Relaxed surfaces of AgGaO2 (R-3m)

Miller indices refer to the conventional cell with roughly a = 3.0 Å, c = 18.4 Å. A slab's termination, or an adsorbate's site, needn't be the most stable one. Unless it was free, the lattice is the bulk crystal's, which may come from another functional.

A (01-12) slab (6 Ag, 6 Ga and 12 O atoms), relaxed in r2SCAN+rVV10:
24
Lattice="2.971 0 0 0 6.4281 0 0 0 27.9157" pbc="T T F"
O 0 3.081 7.226
Ag 0 5.117 7.746
Ga 1.486 2.089 7.849
O 0 0.745 8.236
O 1.486 2.382 9.755
Ga 0 1.16 10.229
Ag 1.486 4.405 10.257
O 1.486 6.416 10.778
O 0 1.665 12.168
Ga 1.486 0.483 12.723
Ag 0 3.684 12.721
O 0 5.706 13.265
O 1.486 0.971 14.651
Ag 1.486 2.993 15.195
Ga 0 6.194 15.193
O 1.486 5.012 15.747
O 0 0.261 17.137
Ag 0 2.272 17.658
Ga 1.486 5.517 17.687
O 0 4.295 18.16
O 1.486 5.932 19.68
Ga 0 4.588 20.067
Ag 1.486 1.56 20.169
O 1.486 3.596 20.69

A (01-12) slab (9 Ag, 9 Ga and 18 O atoms), relaxed in r2SCAN+rVV10 with the first 12 atoms held:
36
Lattice="2.971 0 0 0 6.4281 0 0 0 35.3548" pbc="T T F"
O 1.486 0.978 14.639
Ag 1.486 2.995 15.198
Ga 0 6.209 15.198
O 1.486 5.013 15.756
O 0 0.291 17.119
Ag 0 2.309 17.677
Ga 1.486 5.523 17.677
O 0 4.326 18.236
O 1.486 6.032 19.598
Ag 1.486 1.622 20.157
Ga 0 4.836 20.157
O 1.486 3.64 20.716
O 0 3.077 7.223
Ag 0 5.113 7.744
Ga 1.486 2.086 7.847
O 0 0.742 8.234
O 1.486 2.379 9.752
Ga 0 1.158 10.227
Ag 1.486 4.402 10.256
O 1.486 6.413 10.776
O 0 1.663 12.164
Ga 1.486 0.48 12.72
Ag 0 3.682 12.721
O 0 5.704 13.27
O 0 5.341 22.085
Ag 0 0.935 22.634
Ga 1.486 4.137 22.635
O 0 2.954 23.19
O 1.486 4.633 24.578
Ag 1.486 0.215 25.099
Ga 0 3.459 25.128
O 1.486 2.238 25.602
O 0 3.875 27.12
Ga 1.486 2.531 27.508
Ag 0 5.932 27.611
O 0 1.54 28.132
